Relaxed surfaces of Zn2FeAl3O8 (R-3m)

Miller indices refer to the conventional cell with roughly a = 5.8 Å, c = 14.5 Å. A slab's termination, or an adsorbate's site, needn't be the most stable one. Unless it was free, the lattice is the bulk crystal's, which may come from another functional.

A (01-15) slab (30 Al, 10 Fe, 80 O and 20 Zn atoms), relaxed in r2SCAN+U with the first 56 atoms held:
140
Lattice="5.7447 0 0 0 19.1399 0 0 0 27.4584" pbc="T T F"
O 1.307 3.942 11.582
O 4.438 3.942 11.582
O 1.566 13.512 11.582
O 4.179 13.512 11.582
O 2.872 8.926 11.778
O 0 18.496 11.778
O 0 8.827 11.906
O 2.872 18.397 11.906
Zn 2.872 6.989 12.038
Zn 0 16.559 12.038
Al 1.436 0.474 12.357
Al 4.309 0.474 12.357
Fe 0 5.259 12.357
Al 1.436 10.044 12.357
Al 4.309 10.044 12.357
Fe 2.872 14.829 12.357
Zn 2.872 3.529 12.677
Zn 0 13.099 12.677
O 0 1.692 12.809
O 2.872 11.261 12.809
O 2.872 1.593 12.937
O 0 11.162 12.937
O 1.307 6.576 13.132
O 4.438 6.576 13.132
O 1.566 16.146 13.132
O 4.179 16.146 13.132
Al 0 7.889 13.599
Al 2.872 17.459 13.599
O 1.307 9.202 14.066
O 4.438 9.202 14.066
O 1.566 18.772 14.066
O 4.179 18.772 14.066
O 0 4.616 14.262
O 2.872 14.186 14.262
O 2.872 4.517 14.39
O 0 14.086 14.39
Zn 0 2.679 14.522
Zn 2.872 12.249 14.522
Fe 2.872 0.949 14.841
Al 1.436 5.734 14.841
Al 4.309 5.734 14.841
Fe 0 10.519 14.841
Al 1.436 15.304 14.841
Al 4.309 15.304 14.841
Zn 2.872 8.789 15.161
Zn 0 18.359 15.161
O 0 6.951 15.293
O 2.872 16.521 15.293
O 2.872 6.852 15.42
O 0 16.422 15.42
O 1.566 2.266 15.616
O 4.179 2.266 15.616
O 1.307 11.836 15.616
O 4.438 11.836 15.616
Al 2.872 3.578 16.083
Al 0 13.148 16.083
Zn 0 6.077 7.68
Zn 2.872 15.647 7.68
O 1.646 5.829 8.154
O 4.099 5.829 8.154
O 1.227 15.399 8.154
O 4.518 15.399 8.154
Al 2.872 6.959 8.838
Al 0 16.528 8.838
O 1.637 8.332 9.153
O 4.108 8.332 9.153
O 1.235 17.902 9.153
O 4.509 17.902 9.153
O 2.872 3.72 9.293
O 0 13.29 9.293
O 0 3.633 9.434
O 2.872 13.203 9.434
Al 1.45 4.749 9.792
Al 4.294 4.749 9.792
Al 1.422 14.319 9.791
Al 4.323 14.319 9.791
Zn 2.872 2.015 9.889
Fe 2.872 9.506 9.896
Zn 0 11.585 9.889
Fe 0 19.076 9.896
Zn 0 7.88 10.174
Zn 2.872 17.45 10.174
O 0 5.949 10.441
O 2.872 5.989 10.384
O 2.872 15.519 10.441
O 0 15.559 10.384
O 1.274 1.274 10.6
O 4.47 1.274 10.6
O 1.598 10.844 10.6
O 4.147 10.844 10.6
Al 0 2.689 11.062
Al 2.872 12.259 11.062
O 1.558 4.903 16.542
O 4.187 4.903 16.542
O 1.315 14.473 16.542
O 4.43 14.473 16.542
O 2.872 0.299 16.747
O 0 9.869 16.747
O 0 0.264 16.922
Zn 0 7.943 16.932
O 2.872 9.834 16.922
Zn 2.872 17.513 16.932
Al 1.471 1.488 17.332
Al 4.274 1.488 17.332
Al 1.402 11.058 17.332
Al 4.343 11.058 17.332
Fe 2.872 6.135 17.378
Fe 0 15.705 17.378
O 2.872 2.623 17.719
Zn 0 4.556 17.709
O 0 12.193 17.719
Zn 2.872 14.126 17.709
O 0 2.608 17.924
O 2.872 12.178 17.924
O 1.555 7.583 18.032
O 4.19 7.583 18.032
O 1.317 17.153 18.032
O 4.428 17.153 18.032
Al 2.872 8.839 18.575
Al 0 18.409 18.575
O 1.324 0.624 19.115
O 4.421 0.624 19.115
O 1.549 10.194 19.115
O 4.196 10.194 19.115
O 2.872 5.627 19.284
O 0 15.197 19.284
O 0 5.552 19.351
O 2.872 15.122 19.351
Fe 0 1.911 19.687
Al 1.406 6.734 19.689
Al 4.338 6.734 19.689
Fe 2.872 11.481 19.687
Al 1.466 16.304 19.689
Al 4.279 16.304 19.689
Zn 0 9.364 19.82
Zn 2.872 18.934 19.82
O 2.872 7.866 20.191
O 0 17.436 20.191
O 0 7.651 20.497
O 2.872 17.221 20.497

A (11-23) slab (30 Al, 10 Fe, 80 O and 20 Zn atoms), relaxed in r2SCAN+U:
140
Lattice="9.9501 0 0 -3.3167 11.15 0 0 0 26.4489" pbc="T T F"
Al 6.358 6.285 7.418
O 3.362 9.791 7.539
O 6.382 1.607 7.607
O 1.51 1.834 7.639
O 5.575 4.79 7.578
O 4.995 7.255 7.686
O 0.803 4.76 7.832
O 0.224 7.57 7.751
O 7.898 6.744 7.884
O -0.918 10.437 7.905
Zn 2.025 8.337 7.957
Zn 3.225 2.386 8.157
Fe -1.292 8.648 8.195
Al 5.944 0.106 8.336
Fe 0.052 2.954 8.268
Al -0.455 5.935 8.262
Al 0.916 0.274 8.438
Zn 6.647 3.235 8.429
Al 4.189 5.717 8.422
Zn 4.919 9.159 8.446
O 9.336 1.198 8.732
O 8.437 4.141 8.859
O 2.637 6.582 8.872
O 6.78 9.676 8.866
O 4.185 1.007 9.011
O 3.341 4.146 8.988
O 1.542 9.766 9.211
Al 1.694 4.993 9.468
Al -0.003 10.624 9.61
O 0.015 5.902 10.046
O 6.528 0.302 10.126
O 0.765 3.448 10.086
O 4.859 5.896 10.122
O -0.958 8.975 10.111
O 1.665 0.279 10.152
Zn 8.339 0.988 10.345
O 5.745 3.307 10.314
O 4.067 8.854 10.328
Fe 5.02 1.489 10.733
Al -0.847 4.274 10.665
Fe 3.286 7.095 10.741
Al -2.528 9.821 10.728
Al 4.168 4.247 10.784
Zn 6.496 6.533 10.784
Al 2.462 9.858 10.814
Zn 1.656 2.016 11.09
O 2.577 5.251 11.146
Zn -0.004 7.588 11.094
O 0.906 10.875 11.294
O 3.471 2.64 11.442
O 8.305 2.685 11.431
O 7.56 5.117 11.387
O 5.873 10.678 11.407
O 1.8 8.181 11.482
O 6.623 8.254 11.485
Al 6.645 3.506 11.96
Al 4.949 9.118 11.985
O -0.15 4.446 12.521
O 4.992 4.404 12.509
O 3.316 9.936 12.528
O 5.744 1.964 12.557
O 4.073 7.498 12.564
O -1.824 9.989 12.554
O 0.763 1.818 12.797
O -0.919 7.384 12.816
Zn 1.675 5.073 12.865
Zn -0.025 10.643 12.964
Fe 0 0 13.224
Al 4.153 2.794 13.206
Al 9.122 2.775 13.17
Fe -1.658 5.575 13.224
Al 2.481 8.356 13.243
Al -2.489 8.375 13.279
Zn 6.659 0.507 13.485
O 7.552 3.766 13.633
Zn 4.959 6.077 13.583
O 5.87 9.332 13.651
O 3.317 1.214 13.921
O 8.457 1.161 13.895
O 2.561 3.652 13.884
O 1.641 6.746 13.94
O 6.783 6.704 13.928
O 0.889 9.186 13.891
Al 1.685 2.032 14.463
Al -0.012 7.644 14.489
O 0.76 0.472 15.042
O 0.01 2.896 14.964
O 4.834 2.969 14.967
O -1.672 8.465 15.018
O 3.162 8.51 15.007
O -0.926 6.033 15.061
O 5.728 0.275 15.154
O 4.056 5.899 15.303
Zn 6.637 3.562 15.355
Zn 4.978 9.134 15.359
Al 4.172 1.292 15.635
Al 9.161 1.329 15.721
Fe 3.347 4.055 15.708
Zn 0.137 4.617 15.665
Al 2.465 6.903 15.665
Fe 1.613 9.661 15.716
Al 7.48 6.876 15.784
O 2.566 2.296 16.121
O 0.889 7.843 16.135
Zn -1.706 10.162 16.104
O 7.592 2.175 16.338
O 1.775 5.254 16.327
O 0.105 10.848 16.323
O 4.968 10.871 16.297
O 6.618 5.248 16.403
O 5.869 7.702 16.363
Al 6.636 0.526 16.838
Al 4.94 6.157 16.981
O 5.091 1.384 17.238
O 2.448 10.143 17.438
O 3.292 7.004 17.461
O -0.147 1.474 17.583
O 3.996 4.568 17.577
O -1.804 7.009 17.59
O -2.703 9.952 17.717
Zn 1.714 1.991 18.003
Al 2.444 5.433 18.027
Zn -0.014 7.915 18.02
Al 5.717 10.876 18.01
Al 0.69 11.044 18.113
Al 7.089 5.215 18.187
Fe 6.581 8.196 18.181
Fe 7.926 2.502 18.254
Zn 3.408 8.764 18.292
O 7.551 0.713 18.544
Zn 4.609 2.813 18.492
O -1.265 4.406 18.564
O 5.83 6.39 18.617
O 6.41 3.58 18.698
O 1.639 3.895 18.763
O 5.123 9.316 18.81
O 0.252 9.543 18.842
O 3.271 1.359 18.91
O 1.058 6.36 18.871
Al 0.275 4.865 19.03

A (22-43) slab (24 Al, 8 Fe, 64 O and 16 Zn atoms), relaxed in r2SCAN+U with the first 45 atoms held:
112
Lattice="9.9501 0 0 1.6584 9.9786 0 0 0 25.9082" pbc="T T F"
Al 1.658 2.288 10.891
Al 2.488 7.277 10.891
Al 7.463 7.277 10.891
O 10.854 8.33 11.072
O 9.95 3.245 11.179
O 4.825 3.303 11.196
O 5.879 8.255 11.32
Zn 6.633 4.014 11.41
Fe 3.317 4.576 11.579
Zn 9.95 5.138 11.748
O 0.754 0.897 11.837
O 1.808 5.849 11.961
O 6.633 5.907 11.979
O 5.729 0.822 12.085
Al 4.146 1.875 12.266
Al 9.121 1.875 12.266
Al 4.975 6.864 12.266
O 2.562 2.927 12.447
O 3.317 7.82 12.554
O 8.142 7.879 12.572
O 7.537 2.853 12.696
Zn 9.95 8.59 12.785
Fe 6.633 9.152 12.954
Zn 3.317 9.714 13.123
O 4.071 5.472 13.213
O 3.466 0.446 13.337
O 8.292 0.504 13.354
O 9.046 5.398 13.461
Al 6.633 1.461 13.642
Al 2.488 6.45 13.642
Al 7.463 6.45 13.642
O 5.879 7.503 13.823
O 4.975 2.418 13.929
O 9.801 2.476 13.947
O 10.854 7.428 14.071
Zn 1.658 3.187 14.16
Fe 8.292 3.749 14.329
Zn 4.975 4.311 14.498
O 5.729 0.07 14.588
O 6.783 5.022 14.712
O 1.658 5.08 14.73
O 2.413 9.974 14.836
Al 4.146 1.048 15.017
Al 9.121 1.048 15.017
Al 9.95 6.037 15.017
O 8.18 9.225 7.015
Zn 7.952 0.249 7.542
O 3.32 6.401 7.706
O 8.085 2.089 7.946
O 9.003 7.02 8.035
Al 7.474 8.15 8.215
Al 2.455 7.765 8.346
O 5.845 8.811 8.263
O 10.966 8.966 8.404
Al 6.587 2.87 8.529
O 5.122 3.904 8.453
O 9.903 4.239 8.533
Zn 1.789 4.922 8.583
Zn 4.905 5.9 8.755
Fe 8.468 5.433 8.86
O 6.777 6.566 9.145
O 5.581 1.584 9.158
O 0.77 1.647 9.345
Al 9.231 2.725 9.374
O 1.498 6.67 9.419
Al 9.913 7.684 9.548
Al 4.228 2.71 9.579
O 7.606 3.805 9.691
O 3.205 8.628 9.762
Zn 5.076 9.442 9.847
O 2.636 3.655 9.85
O 8.304 8.636 9.868
Fe 0.058 0.045 10.097
Zn 6.636 0.543 10.381
O 9.007 6.304 10.54
O 8.445 1.248 10.582
O 3.309 1.324 10.599
O 4.07 6.198 10.706
O 7.545 2.126 15.246
O 2.575 2.014 15.42
O 8.293 6.979 15.362
O 3.176 7.065 15.371
Zn 4.962 7.792 15.461
Fe 1.584 8.275 15.749
Zn 8.237 8.916 15.946
O 9.004 4.665 16.07
O 4.946 9.643 16.083
O 10.074 9.637 16.112
O 4.031 4.522 16.214
Al 7.419 5.544 16.307
Al 1.66 0.64 16.38
Al 2.424 5.635 16.503
O 10.036 1.652 16.588
O 10.857 6.678 16.577
O 4.833 1.72 16.792
O 6.085 6.719 16.853
Fe 3.176 2.871 17.065
Zn 10.078 3.492 17.105
Zn 6.735 2.328 17.17
O 1.829 4.162 17.446
Al 5.026 5.373 17.392
O 6.517 4.39 17.472
O 2.271 9.328 17.524
Al 9.075 0.475 17.593
O 7.37 9.336 17.633
Al 4.083 0.224 17.693
O 2.574 1.28 17.906
O 3.605 6.251 17.995
O 7.98 1.503 18.365
Fe 6.574 7.84 18.406
Zn 3.521 8.118 18.365
O 5.125 8.948 18.924

A (01-15) slab (30 Al, 10 Fe, 80 O and 20 Zn atoms), relaxed in r2SCAN+U:
140
Lattice="5.7447 0 0 0 19.1399 0 0 0 26.5598" pbc="T T F"
O 1.357 17.865 7.442
O 4.388 17.865 7.442
O 2.872 3.879 7.644
O 1.529 8.628 7.563
O 4.216 8.628 7.563
Al 0 16.881 7.59
O 0 13.084 7.663
O 2.872 13.026 7.875
O 0 3.731 7.976
Fe 0 0.184 8.108
Zn 0 11.255 8.174
Zn 2.872 2.147 8.277
Fe 2.872 9.421 8.279
Al 1.426 14.048 8.306
Al 4.319 14.048 8.306
O 0 15.349 8.346
Al 1.479 4.795 8.451
Al 4.266 4.795 8.451
Zn 0 7.948 8.514
Zn 2.872 17.434 8.533
O 2.872 15.368 8.678
O 2.872 5.924 8.867
O 0 6.004 8.869
O 1.327 1.403 9.071
O 4.417 1.403 9.071
O 1.607 10.8 9.085
O 4.138 10.8 9.085
Al 0 2.69 9.531
Al 2.872 12.096 9.548
O 1.552 13.455 10.034
O 4.193 13.455 10.034
O 1.307 3.964 10.137
O 4.438 3.964 10.137
O 0 18.555 10.147
O 2.872 8.885 10.267
O 2.872 18.404 10.303
O 0 8.793 10.384
Zn 2.872 6.961 10.451
Al 1.433 0.505 10.739
Al 4.312 0.505 10.739
Fe 2.872 14.819 10.692
Fe 0 5.31 10.83
Al 1.444 9.974 10.807
Al 4.301 9.974 10.807
Zn 0 16.815 10.795
O 0 1.696 11.236
Zn 2.872 3.555 11.211
O 2.872 11.226 11.249
Zn 0 13.043 11.161
O 2.872 1.599 11.38
O 0 11.123 11.352
O 1.591 16.127 11.496
O 4.154 16.127 11.496
O 1.316 6.576 11.63
O 4.429 6.576 11.63
Al 2.872 17.479 11.992
Al 0 7.884 12.059
O 1.304 9.189 12.544
O 4.441 9.189 12.544
O 1.558 18.764 12.474
O 4.187 18.764 12.474
O 2.872 14.182 12.616
O 0 4.622 12.781
O 0 14.09 12.787
Zn 0 2.662 12.934
O 2.872 4.528 12.909
Zn 2.872 12.247 12.933
Al 1.444 15.283 13.24
Al 4.301 15.283 13.24
Fe 2.872 0.949 13.28
Al 1.444 5.754 13.32
Al 4.301 5.754 13.32
Fe 0 10.519 13.28
Zn 2.872 8.791 13.627
Zn 0 18.375 13.626
O 2.872 16.509 13.65
O 0 6.947 13.773
O 0 16.415 13.779
O 2.872 6.856 13.944
O 1.304 11.848 14.016
O 4.441 11.848 14.016
O 1.558 2.273 14.086
O 4.187 2.273 14.086
Al 0 13.154 14.501
Al 2.872 3.558 14.568
O 1.316 14.461 14.93
O 4.429 14.461 14.93
O 1.591 4.91 15.064
O 4.154 4.91 15.064
O 2.872 0.299 15.18
O 0 9.915 15.208
O 0 0.201 15.324
O 2.872 9.812 15.311
Zn 2.872 17.482 15.348
Zn 0 7.995 15.398
Fe 0 15.727 15.73
Al 1.433 1.393 15.821
Al 4.312 1.393 15.821
Zn 0 4.222 15.765
Al 1.444 11.064 15.753
Al 4.301 11.064 15.753
Fe 2.872 6.218 15.868
Zn 2.872 14.077 16.109
O 0 12.244 16.175
O 2.872 2.633 16.257
O 2.872 12.153 16.293
O 0 2.483 16.413
O 1.307 17.073 16.423
O 4.438 17.073 16.423
O 1.552 7.582 16.526
O 4.193 7.582 16.526
Al 2.872 8.941 17.011
Al 0 18.347 17.029
O 1.327 0.495 17.489
O 4.417 0.495 17.489
O 1.607 10.237 17.475
O 4.138 10.237 17.475
O 0 15.033 17.691
O 2.872 15.113 17.693
O 2.872 5.67 17.882
Zn 2.872 3.603 18.027
Zn 0 13.09 18.046
Al 1.479 16.243 18.108
Al 4.266 16.243 18.108
O 0 5.688 18.214
Al 1.426 6.989 18.254
Al 4.319 6.989 18.254
Fe 2.872 11.616 18.281
Zn 2.872 18.891 18.283
Zn 0 9.782 18.385
Fe 0 1.714 18.452
O 0 17.306 18.584
O 2.872 8.011 18.685
O 0 7.953 18.897
O 2.872 17.158 18.916
Al 0 4.156 18.97
O 1.529 12.41 18.996
O 4.216 12.41 18.996
O 1.357 3.172 19.117
O 4.388 3.172 19.117
